Relaxed structures: F-43m NiMnSb(111) on I-42d SiO2(110)

5 cells of NiMnSb(111) on 3 of SiO2(110), with [2-1-1] along [001]; the film is strained by +1.6% and −0.1% in the plane and −0.8% along its normal. The learned potential PET-MAD placed the film on the substrate, for up to three pairs of terminations. DFT then relaxed up to 6 Å on each side of the interface, with the rest of the substrate held and the rest of the film rigid, and the same atoms of each slab alone.

The interface (20 Mn, 20 Ni, 66 O, 20 Sb and 33 Si atoms), relaxed in r2SCAN+rVV10:
159
Lattice="-5.2997 5.0174 0 -4.4754 -10.0349 0 0 0 44.8" pbc="T T F"
O -3.749 -7.956 6.762
O -4.024 -2.938 6.762
O -4.299 2.079 6.762
Si -7.87 -2.54 7.618
Si -2.845 -2.54 7.618
Si -3.119 2.477 7.618
O -7.005 -6.091 7.897
O -7.28 -1.074 7.897
O -2.255 -1.074 7.897
O -7.041 -3.53 8.584
O -2.016 -3.53 8.584
O -2.291 1.488 8.584
Si -7.246 -5.047 9.107
Si -7.521 -0.03 9.107
Si -2.496 -0.03 9.107
O -8.75 -5.293 9.639
O -3.725 -5.293 9.639
O -4 -0.275 9.639
O -6.236 -5.298 10.335
O -6.51 -0.281 10.335
O -1.485 -0.281 10.335
Si -9.764 -5.018 10.861
Si -4.739 -5.018 10.861
Si -5.013 0 10.861
O -4.287 -8.507 11.349
O -4.562 -3.489 11.349
O -4.837 1.528 11.349
O -4.425 -6.001 12.1
O -4.7 -0.984 12.1
O -4.975 4.034 12.1
Si -4.613 -7.526 12.591
Si -4.888 -2.509 12.591
Si -5.162 2.509 12.591
O -6.125 -7.797 13.082
O -6.4 -2.779 13.082
O -1.375 -2.779 13.082
O -3.613 -7.797 13.827
O -3.888 -2.779 13.827
O -4.162 2.238 13.827
Si -7.4 -2.509 14.318
Si -2.375 -2.509 14.318
Si -2.65 2.509 14.318
O -6.938 -6.001 14.809
O -7.213 -0.984 14.809
O -2.188 -0.984 14.809
O -7.075 -3.492 15.554
O -2.05 -3.492 15.554
O -2.325 1.525 15.554
Si -7.263 -5.017 16.045
Si -2.238 -5.017 16.045
Si -2.513 0 16.045
O -8.775 -5.288 16.536
O -3.75 -5.288 16.536
O -4.025 -0.271 16.536
O -6.263 -5.288 17.282
O -6.537 -0.271 17.282
O -1.512 -0.271 17.282
Si -4.75 -5.017 17.773
Si -5.025 0 17.773
Si 0 0 17.773
O -4.288 -8.51 18.264
O -4.563 -3.492 18.264
O -4.837 1.525 18.264
O -4.425 -6.001 19.009
O -4.7 -0.984 19.009
O -4.975 4.034 19.009
Si -4.613 -7.526 19.5
Si -4.888 -2.509 19.5
Si -5.162 2.509 19.5
O -6.116 -7.806 20.043
O -6.406 -2.782 19.954
O -1.381 -2.67 20.036
O -3.635 -7.985 20.691
O -4.17 2.201 20.727
O -3.877 -2.683 20.761
Si -7.455 -2.559 21.157
Si -2.363 -2.477 21.311
Si -2.676 2.449 21.262
O -7.569 -0.993 21.511
O -6.969 -6.056 21.754
O -2.108 -1.047 22.044
O -2.032 -3.583 22.427
O -7.007 -3.504 22.384
O -2.471 1.468 22.526
Si -7.521 -0.096 22.844
Si -7.212 -4.999 22.928
Si -2.409 0.016 23.224
O -8.642 -5.235 23.643
O -6.28 -0.702 23.659
O -3.53 -5.26 23.785
O -3.689 -0.452 24.08
O -6.168 -5.257 24.166
O -3.96 -7.716 24.258
O -1.247 0.19 24.404
O -4.654 -3.026 24.477
Si -4.145 -9.24 24.675
Si -4.72 -4.612 24.716
Si -5.183 -0.17 24.722
O -5.245 1.461 24.807
Mn -3.154 -6.719 25.743
Mn -7.129 -5.604 26.111
Mn -4.338 -2.481 26.247
Mn -1.579 0.37 26.466
Mn -5.63 1.548 26.598
Ni -8.957 -4.009 26.918
Ni -6.05 -0.86 26.903
Ni -4.831 -4.94 26.953
Ni -3.247 2.129 27.233
Ni -2.071 -1.923 27.323
Sb -5.359 -7.259 27.805
Sb -2.596 -4.352 27.847
Sb -6.663 -3.235 27.766
Sb -3.83 -0.252 27.948
Sb -4.989 3.813 27.919
Mn -4.899 -4.915 29.54
Mn -8.944 -3.898 29.546
Mn -6.134 -0.92 29.556
Mn -2.035 -1.934 29.711
Mn -3.246 2.106 29.662
Ni -5.42 -7.266 30.388
Ni -2.588 -4.277 30.416
Ni -6.651 -3.252 30.368
Ni -5.022 3.782 30.444
Ni -3.813 -0.25 30.456
Sb -3.116 -6.608 31.261
Sb -7.191 -5.604 31.261
Sb -4.341 -2.594 31.261
Sb -1.491 0.417 31.261
Sb -5.566 1.42 31.261
Mn -5.424 -7.277 32.94
Mn -2.574 -4.266 32.94
Mn -6.649 -3.263 32.94
Mn -3.799 -0.252 32.94
Mn -5.024 3.762 32.94
Ni -3.116 -6.608 33.78
Ni -7.191 -5.604 33.78
Ni -4.341 -2.594 33.78
Ni -1.491 0.417 33.78
Ni -5.566 1.42 33.78
Sb -4.883 -4.935 34.62
Sb -8.958 -3.932 34.62
Sb -2.033 -1.925 34.62
Sb -6.107 -0.921 34.62
Sb -3.257 2.089 34.62
Mn -3.116 -6.608 36.299
Mn -7.191 -5.604 36.299
Mn -4.341 -2.594 36.299
Mn -1.491 0.417 36.299
Mn -5.566 1.42 36.299
Ni -4.883 -4.935 37.139
Ni -8.958 -3.932 37.139
Ni -2.033 -1.925 37.139
Ni -6.107 -0.921 37.139
Ni -3.257 2.089 37.139
Sb -5.424 -7.277 37.979
Sb -2.574 -4.266 37.979
Sb -6.649 -3.263 37.979
Sb -3.799 -0.252 37.979
Sb -5.024 3.762 37.979

The strained slab of F-43m NiMnSb(111) alone (20 Mn, 20 Ni and 20 Sb atoms), relaxed in r2SCAN+rVV10:
60
Lattice="-5.2997 5.0174 0 -4.4754 -10.0349 0 0 0 25.6" pbc="T T F"
Mn -3.171 -6.608 7.025
Mn -7.246 -5.604 7.025
Mn -4.396 -2.594 7.025
Mn -1.546 0.417 7.025
Mn -5.621 1.42 7.025
Ni -4.941 -4.929 7.796
Ni -9.016 -3.925 7.796
Ni -2.091 -1.918 7.796
Ni -6.166 -0.915 7.796
Ni -3.316 2.096 7.796
Sb -5.478 -7.277 8.529
Sb -2.628 -4.266 8.529
Sb -6.703 -3.263 8.529
Sb -3.853 -0.252 8.529
Sb -5.077 3.762 8.529
Mn -4.938 -4.923 10.299
Mn -9.013 -3.919 10.299
Mn -2.088 -1.912 10.299
Mn -6.163 -0.909 10.299
Mn -3.313 2.102 10.299
Ni -5.478 -7.27 11.099
Ni -2.628 -4.259 11.099
Ni -6.703 -3.256 11.099
Ni -3.853 -0.245 11.099
Ni -5.078 3.769 11.099
Sb -3.167 -6.607 11.96
Sb -7.242 -5.603 11.96
Sb -4.392 -2.593 11.96
Sb -1.542 0.418 11.96
Sb -5.617 1.421 11.96
Mn -5.476 -7.276 13.64
Mn -2.626 -4.265 13.64
Mn -6.701 -3.262 13.64
Mn -3.85 -0.251 13.64
Mn -5.075 3.763 13.64
Ni -3.167 -6.607 14.479
Ni -7.242 -5.603 14.479
Ni -4.392 -2.593 14.479
Ni -1.542 0.418 14.479
Ni -5.617 1.421 14.479
Sb -4.934 -4.934 15.319
Sb -9.009 -3.931 15.319
Sb -2.084 -1.924 15.319
Sb -6.159 -0.92 15.319
Sb -3.309 2.09 15.319
Mn -3.167 -6.607 16.999
Mn -7.242 -5.603 16.999
Mn -4.392 -2.593 16.999
Mn -1.542 0.418 16.999
Mn -5.617 1.421 16.999
Ni -4.934 -4.934 17.838
Ni -9.009 -3.931 17.838
Ni -2.084 -1.924 17.838
Ni -6.159 -0.92 17.838
Ni -3.309 2.09 17.838
Sb -5.476 -7.276 18.678
Sb -2.626 -4.265 18.678
Sb -6.701 -3.262 18.678
Sb -3.85 -0.251 18.678
Sb -5.075 3.763 18.678
